Relaxed structures: CsCaCl3

In CsCaCl3, every Cs atom was replaced by Rb or Tl. Each began in the structure of CsCaCl3, and the atoms and the lattice relaxed within its symmetry.

RbCaCl3 (Pm-3m), unstable to distortion according to a learned potential, relaxed in LDA (GPAW):
{"group": "Pm-3m", "cell": {"a": 5.219}, "sites": [["Ca", "1b", 0.5, 0.5, 0.5], ["Cl", "3c", 0, 0.5, 0.5], ["Rb", "1a", 0, 0, 0]]}

TlCaCl3 (Pm-3m), unstable to distortion according to a learned potential, relaxed in LDA (GPAW):
{"group": "Pm-3m", "cell": {"a": 5.179}, "sites": [["Ca", "1b", 0.5, 0.5, 0.5], ["Cl", "3c", 0, 0.5, 0.5], ["Tl", "1a", 0, 0, 0]]}

TlCaCl3 (Pm-3m), held on the lattice of CsCaCl3, relaxed in LDA (GPAW):
{"group": "Pm-3m", "cell": {"a": 5.249}, "sites": [["Ca", "1b", 0.5, 0.5, 0.5], ["Cl", "3c", 0, 0.5, 0.5], ["Tl", "1a", 0, 0, 0]]}
